Relaxed surfaces of BiMgSe2 (R-3m)

Miller indices refer to the conventional cell with roughly a = 3.8 Å, c = 26.4 Å. A slab's termination, or an adsorbate's site, needn't be the most stable one. Unless it was free, the lattice is the bulk crystal's, which may come from another functional.

A (11-26) slab (14 Bi, 14 Mg and 28 Se atoms), relaxed in r2SCAN+rVV10 with the first 20 atoms held:
56
Lattice="10.4741 0 0 -5.3246 11.6315 0 0 0 26.3301" pbc="T T F"
Se 7.443 4.82 11.233
Se -0.456 10.635 11.233
Se 3.675 5.329 11.705
Se -4.225 11.145 11.705
Mg 3.306 0.855 12.317
Bi -0.644 3.763 12.317
Mg 5.881 6.671 12.317
Bi 1.931 9.579 12.317
Se 5.512 2.197 12.929
Se -2.387 8.012 12.929
Se 1.743 2.706 13.401
Se 4.318 8.522 13.401
Bi 7.899 1.14 14.013
Mg 3.95 4.048 14.013
Bi 0 6.956 14.013
Mg -3.95 9.864 14.013
Se 6.156 5.39 14.625
Se -1.743 11.205 14.625
Se 10.286 0.083 15.097
Se 2.387 5.899 15.097
Mg 7.717 2.552 7.619
Bi -4.81 11.403 7.577
Se 6.001 4.316 7.701
Se -0.509 3.731 7.83
Se 7.382 0.129 7.942
Se -2.587 10.107 7.853
Se 0.548 8.558 8.034
Bi 3.966 8.972 8.621
Mg -0.329 11.128 8.725
Mg -2.45 5.41 8.774
Se -0.963 7.486 9.438
Se 3.579 1.803 9.665
Bi 0.845 2.198 9.68
Se 5.911 7.603 9.758
Mg 5.169 3.834 10.118
Bi 3.738 11.483 10.346
Mg -2.714 9.325 10.546
Bi 1.152 6.311 11.192
Bi -1.911 4.202 15.187
Bi 0.845 10.381 15.183
Mg 2.01 1.31 15.719
Mg 4.35 7.554 15.876
Se 4.089 2.767 16.483
Se -4.083 9.06 16.706
Bi -2.467 6.951 17.046
Se 2.797 9.435 17.02
Mg 2.444 4.504 17.259
Bi 6.584 3.124 17.448
Mg 9.262 0.131 17.48
Se 0.109 3.556 17.913
Se 0.973 1.367 18.212
Mg 1.647 7.683 18.322
Se 3.906 6.304 18.422
Se 7.143 0.942 18.692
Se -0.596 6.957 19.035
Bi 6.352 5.641 19.293

A (11-26) slab (7 Bi, 7 Mg and 14 Se atoms), relaxed in r2SCAN+rVV10 with the first 10 atoms held:
28
Lattice="6.3602 0 0 2.1201 9.5775 0 0 0 25.8583" pbc="T T F"
Mg 4.24 2.677 11.233
Bi 5.3 7.466 11.233
Se 2.12 4.151 11.845
Se 3.18 0.499 12.317
Mg 1.06 1.973 12.929
Bi 2.12 6.762 12.929
Se 5.3 3.447 13.541
Se 2.12 9.372 14.013
Mg 4.24 1.269 14.625
Bi 5.3 6.058 14.625
Se 6.871 3.603 6.646
Se 2.08 5.215 7.53
Mg 4.484 4.041 7.668
Bi 5.448 8.842 8.433
Se 3.312 1.895 8.735
Mg 1.165 3.531 9.364
Bi 1.886 8.346 9.786
Se 5.292 4.903 9.909
Se 6.433 1.287 10.507
Se 2.048 2.659 15.352
Se 5.309 8.621 15.949
Bi 2.354 5.177 16.072
Mg 0.955 0.414 16.494
Se 5.168 2.051 17.124
Bi 5.152 4.681 17.426
Mg 6.116 9.482 18.19
Se 2.16 8.308 18.329
Se 1.609 0.343 19.213

A (11-23) slab (14 Bi, 14 Mg and 28 Se atoms), relaxed in r2SCAN+rVV10 with the first 18 atoms held:
56
Lattice="6.3602 0 0 -2.1201 18.0682 0 0 0 27.044" pbc="T T F"
Bi 5.3 7.542 11.724
Bi 4.24 16.576 11.724
Se 0 1.275 12.299
Se -1.06 10.309 12.299
Mg 4.24 2.838 12.623
Mg 3.18 11.872 12.623
Se 2.12 4.401 12.948
Se 1.06 13.435 12.948
Bi 2.12 7.168 13.522
Bi 1.06 16.202 13.522
Se 3.18 0.902 14.096
Se 2.12 9.936 14.096
Mg 1.06 2.465 14.421
Mg 0 11.499 14.421
Se 5.3 4.028 14.745
Se 4.24 13.062 14.745
Bi 5.3 6.795 15.32
Bi 4.24 15.829 15.32
Se -1.191 17.335 6.295
Se -0.7 6.762 6.807
Se 2.086 14.484 7.456
Se -0.97 10.683 7.692
Mg -0.196 15.656 7.83
Mg 3.555 12.438 8.049
Se 1.397 2.8 8.373
Bi 0.118 0.448 8.462
Mg -0.137 4.941 8.471
Bi 4.423 8.218 8.5
Se 2.164 5.967 9.313
Se -1.2 13.933 9.735
Se -0.009 17.338 10.009
Mg -0.388 11.409 10.097
Se 2.222 11.603 10.095
Bi 1.56 14.299 10.197
Bi 1.668 8.164 10.568
Se 5.106 4.683 10.772
Mg 0.996 3.462 10.87
Mg 3.244 10.875 16.174
Se -0.866 9.654 16.272
Bi 2.572 6.172 16.476
Bi 2.681 0.038 16.847
Se 2.018 2.734 16.949
Mg 4.628 2.927 16.947
Se 2.129 15.067 17.035
Se 5.44 0.403 17.309
Se 2.077 8.37 17.731
Bi -0.183 6.119 18.544
Mg 4.377 9.396 18.573
Bi 4.122 13.888 18.582
Se 2.843 11.537 18.671
Mg 0.685 1.899 18.995
Mg 2.317 16.749 19.214
Se 5.21 3.654 19.352
Se 0.034 17.921 19.588
Se 4.94 7.575 20.237
Se 3.311 15.07 20.749

A (01-12) slab (5 Bi, 5 Mg and 10 Se atoms), relaxed in r2SCAN+rVV10 with the first 6 atoms held:
20
Lattice="3.6721 0 0 0 9.0961 0 0 0 28.1477" pbc="T T F"
Se 1.836 0.525 11.64
Se 0 3.383 13.415
Mg 1.836 1.583 14.074
Bi 0 6.131 14.074
Se 0 8.88 14.733
Se 1.836 2.641 16.508
Se 0 5.648 7.101
Mg 1.836 3.865 7.93
Se 0 1.835 8.065
Bi 0 7.744 8.704
Se 1.836 4.125 10.473
Mg 0 2.227 10.727
Bi 1.836 6.779 11.26
Bi 1.836 5.483 16.887
Mg 0 0.939 17.42
Se 1.836 8.137 17.675
Bi 0 4.519 19.443
Se 0 1.331 20.082
Mg 1.836 8.398 20.218
Se 0 6.614 21.047

A (10-14) slab (5 Bi, 5 Mg and 10 Se atoms), relaxed in r2SCAN+rVV10 with the first 6 atoms held:
20
Lattice="3.6721 0 0 0 9.8093 0 0 0 28.3743" pbc="T T F"
Se 1.836 8.635 12.541
Se 0 5.298 12.965
Bi 0 2.749 14.187
Mg 0 7.654 14.187
Se 0 0.2 15.409
Se 1.836 6.673 15.833
Se 0 0.579 7.136
Mg 0 2.74 8.383
Se 0 6.712 9.248
Bi 0 9.302 9.569
Se 1.836 3.644 9.765
Mg 1.836 6.106 11.155
Bi 1.836 1.458 11.777
Bi 1.836 4.04 16.597
Mg 1.836 9.202 17.219
Se 1.836 1.855 18.609
Bi 0 6.005 18.805
Se 0 8.595 19.126
Mg 0 2.758 19.991
Se 0 4.919 21.238

A (01-18) slab (7 Bi, 7 Mg and 14 Se atoms), relaxed in r2SCAN+rVV10 with the first 12 atoms held:
28
Lattice="3.6721 0 0 0 12.2539 0 0 0 30.1896" pbc="T T F"
Mg 0 1.725 11.821
Bi 0 7.852 11.821
Se 1.836 3.611 12.161
Se 0 9.893 13.777
Bi 1.836 5.652 14.117
Mg 1.836 11.779 14.117
Se 0 1.41 14.456
Se 1.836 7.692 16.073
Bi 0 3.451 16.412
Mg 0 9.578 16.412
Se 1.836 11.464 16.752
Se 0 5.491 18.368
Se 1.836 9.104 6.787
Mg 0 7.691 7.604
Bi 0 12.237 7.759
Se 0 2.29 9.034
Se 0 6.001 9.428
Bi 1.836 10.371 9.546
Mg 1.836 4.171 9.656
Se 1.836 12.192 11.547
Bi 1.836 0.913 18.68
Se 0 9.237 19.021
Mg 1.836 7.422 19.259
Se 1.836 4.053 19.866
Bi 0 11.328 20.574
Se 0 2.984 21.393
Mg 0 5.597 21.646
Se 1.836 7.243 21.862

A (0 1 -1 11) slab (14 Bi, 14 Mg and 28 Se atoms), relaxed in r2SCAN+rVV10 with the first 22 atoms held:
56
Lattice="7.3441 0 0 1.836 14.6359 0 0 0 27.9138" pbc="T T F"
Bi 1.836 13.505 11.404
Bi 5.508 13.505 11.404
Se 1.836 3.111 11.734
Se 5.508 3.111 11.734
Mg 3.672 4.92 12.365
Mg 7.344 4.92 12.365
Se 1.836 6.729 12.996
Se 5.508 6.729 12.996
Bi 3.672 10.971 13.326
Bi 7.344 10.971 13.326
Se 3.672 0.577 13.656
Se 7.344 0.577 13.656
Mg 1.836 2.386 14.287
Mg 5.508 2.386 14.287
Se 3.672 4.195 14.918
Se 7.344 4.195 14.918
Bi 1.836 8.437 15.248
Bi 5.508 8.437 15.248
Se 3.672 12.679 15.578
Se 7.344 12.679 15.578
Mg 1.836 14.489 16.209
Mg 5.508 14.489 16.209
Se 1.822 13.56 7.145
Se 5.416 8.894 7.635
Se 1.732 8.86 7.671
Bi 3.318 4.541 7.904
Bi 7.618 4.52 7.901
Se 7.049 13.083 8.043
Mg 7.257 10.484 8.333
Mg 3.555 10.385 8.453
Se 3.41 12.96 8.797
Bi 1.799 2.171 9.294
Bi 5.477 1.052 9.996
Se 3.597 6.078 9.999
Se 7.313 6.057 9.994
Mg 5.48 7.971 10.101
Mg 1.757 7.985 10.198
Se 7.28 9.786 10.864
Se 3.643 9.684 10.969
Se 5.444 1.53 16.842
Se 1.767 1.547 16.91
Bi 6.958 5.525 17.292
Bi 3.111 5.52 17.532
Mg 2.535 10.876 17.593
Se 4.264 8.941 17.738
Se 7.966 8.987 17.688
Se 8.025 12.613 17.926
Se 4.421 12.661 17.972
Mg 6.159 10.701 18.539
Bi 5.234 3.457 18.732
Bi 1.29 3.355 18.797
Mg 4.893 7.843 20.114
Mg 8.062 7.917 20.097
Se 6.531 5.843 20.192
Se 2.793 6.442 20.262
Se 6.412 9.737 20.906
